Relaxed crystal structures

RhPd2H2 (I4/mmm), relaxed in r2SCAN:
{"group": "I4/mmm", "cell": {"a": 2.839, "c": 12.196}, "sites": [["Rh", "2a", 0, 0, 0], ["Pd", "4e", 0, 0, 0.339], ["H", "4e", 0, 0, 0.1527]]}

Rh2AgH2 (I4/mmm), relaxed in r2SCAN:
{"group": "I4/mmm", "cell": {"a": 2.789, "c": 12.825}, "sites": [["Ag", "2a", 0, 0, 0], ["Rh", "4e", 0, 0, 0.3285], ["H", "4e", 0, 0, 0.175]]}

Rh2InH2 (I4/mmm), relaxed in r2SCAN:
{"group": "I4/mmm", "cell": {"a": 2.936, "c": 12.085}, "sites": [["In", "2a", 0, 0, 0], ["Rh", "4e", 0, 0, 0.3411], ["H", "4e", 0, 0, 0.1967]]}

Rh2CdH2 (I4/mmm), relaxed in r2SCAN:
{"group": "I4/mmm", "cell": {"a": 2.841, "c": 12.642}, "sites": [["Cd", "2a", 0, 0, 0], ["Rh", "4e", 0, 0, 0.334], ["H", "4e", 0, 0, 0.1875]]}

MgRh2H2 (I4/mmm), relaxed in r2SCAN:
{"group": "I4/mmm", "cell": {"a": 2.821, "c": 12.1}, "sites": [["Mg", "2a", 0, 0, 0], ["Rh", "4e", 0, 0, 0.339], ["H", "4e", 0, 0, 0.175]]}

Pd2CuH2 (I4/mmm), relaxed in PBEsol:
{"group": "I4/mmm", "cell": {"a": 2.802, "c": 11.634}, "sites": [["Cu", "2a", 0, 0, 0], ["Pd", "4e", 0, 0, 0.3457], ["H", "4e", 0, 0, 0.1593]]}

Rh2ZnH2 (I4/mmm), relaxed in r2SCAN:
{"group": "I4/mmm", "cell": {"a": 2.835, "c": 11.319}, "sites": [["Zn", "2a", 0, 0, 0], ["Rh", "4e", 0, 0, 0.3471], ["H", "4e", 0, 0, 0.1862]]}

Rh2ZnH2 (Imm2), relaxed in PBEsol:
{"group": "Imm2", "cell": {"a": 2.811, "b": 11.379, "c": 2.81}, "sites": [["Zn", "2a", 0, 0, 0], ["Rh", "4d", 0, 0.3455, 0.0007], ["H", "4d", 0, 0.184, 0.0456]]}

Rh2ZnH2 (I4/mmm), relaxed in r2SCAN:
{"group": "I4/mmm", "cell": {"a": 2.979, "c": 10.552}, "sites": [["Rh", "4e", 0, 0, 0.354], ["Zn", "2a", 0, 0, 0], ["H", "4d", 0, 0.5, 0.25]]}

Rh2CuH2 (I4/mmm), relaxed in r2SCAN:
{"group": "I4/mmm", "cell": {"a": 2.789, "c": 11.336}, "sites": [["Cu", "2a", 0, 0, 0], ["Rh", "4e", 0, 0, 0.3419], ["H", "4e", 0, 0, 0.1698]]}

Rh2BeH2 (I4/mmm), relaxed in PBEsol:
{"group": "I4/mmm", "cell": {"a": 2.768, "c": 10.252}, "sites": [["Be", "2a", 0, 0, 0], ["Rh", "4e", 0, 0, 0.3607], ["H", "4e", 0, 0, 0.1745]]}

Rh2IrH2 (I4/mmm), relaxed in PBEsol:
{"group": "I4/mmm", "cell": {"a": 2.761, "c": 12.053}, "sites": [["Ir", "2a", 0, 0, 0], ["Rh", "4e", 0, 0, 0.3429], ["H", "4e", 0, 0, 0.1893]]}

LiPd2H2 (I4/mmm), relaxed in PBEsol:
{"group": "I4/mmm", "cell": {"a": 2.741, "c": 12.583}, "sites": [["Li", "2a", 0, 0, 0], ["Pd", "4e", 0, 0, 0.3416], ["H", "4e", 0, 0, 0.1554]]}

MgPd2H2 (I4/mmm), relaxed in r2SCAN:
{"group": "I4/mmm", "cell": {"a": 2.827, "c": 12.93}, "sites": [["Mg", "2a", 0, 0, 0], ["Pd", "4e", 0, 0, 0.3481], ["H", "4e", 0, 0, 0.1668]]}

Rh2BeH2 (I4/mmm), relaxed in r2SCAN:
{"group": "I4/mmm", "cell": {"a": 2.78, "c": 10.31}, "sites": [["Be", "2a", 0, 0, 0], ["Rh", "4e", 0, 0, 0.3613], ["H", "4e", 0, 0, 0.1738]]}

Rh2BeH2 (I4/mmm), relaxed in r2SCAN:
{"group": "I4/mmm", "cell": {"a": 2.837, "c": 10.26}, "sites": [["Be", "2a", 0, 0, 0], ["Rh", "4e", 0, 0, 0.3655], ["H", "4d", 0, 0.5, 0.25]]}

Rh2BeH2 (P4/mmm), relaxed in r2SCAN:
{"group": "P4/mmm", "cell": {"a": 2.853, "c": 10.154}, "sites": [["Rh", "1a", 0, 0, 0], ["Be", "2h", 0.5, 0.5, 0.1279], ["Rh", "2g", 0, 0, 0.2675], ["H", "4i", 0, 0.5, 0.3812], ["Rh", "1d", 0.5, 0.5, 0.5]]}
